Relaxed surfaces of B3N3Te6Sb2InSc (P3)

Miller indices refer to the conventional cell with roughly a = 4.3 Å, c = 23.9 Å. A slab's termination, or an adsorbate's site, needn't be the most stable one. Unless it was free, the lattice is the bulk crystal's, which may come from another functional.

A (0001) slab (3 B, 1 In, 3 N, 2 Sb, 1 Sc and 6 Te atoms), relaxed in r2SCAN+rVV10 with the first 6 atoms held:
16
Lattice="4.3013 0 0 -2.1506 3.725 0 0 0 35.6943" pbc="T T F"
Sb 0 2.483 12.686
Te 2.151 1.242 14.637
In 0 0 16.593
Te 0 2.483 18.044
Te 2.151 1.242 21.312
Sc 0 0 22.746
B 1.434 0 7.463
N 2.867 0 7.46
B -0.717 1.242 7.463
N 0.717 1.242 7.46
N -1.434 2.483 7.46
B 1.434 2.483 7.463
Te 0 0 11.017
Te 0 2.483 24.558
Sb 2.151 1.242 26.601
Te 0 0 28.243
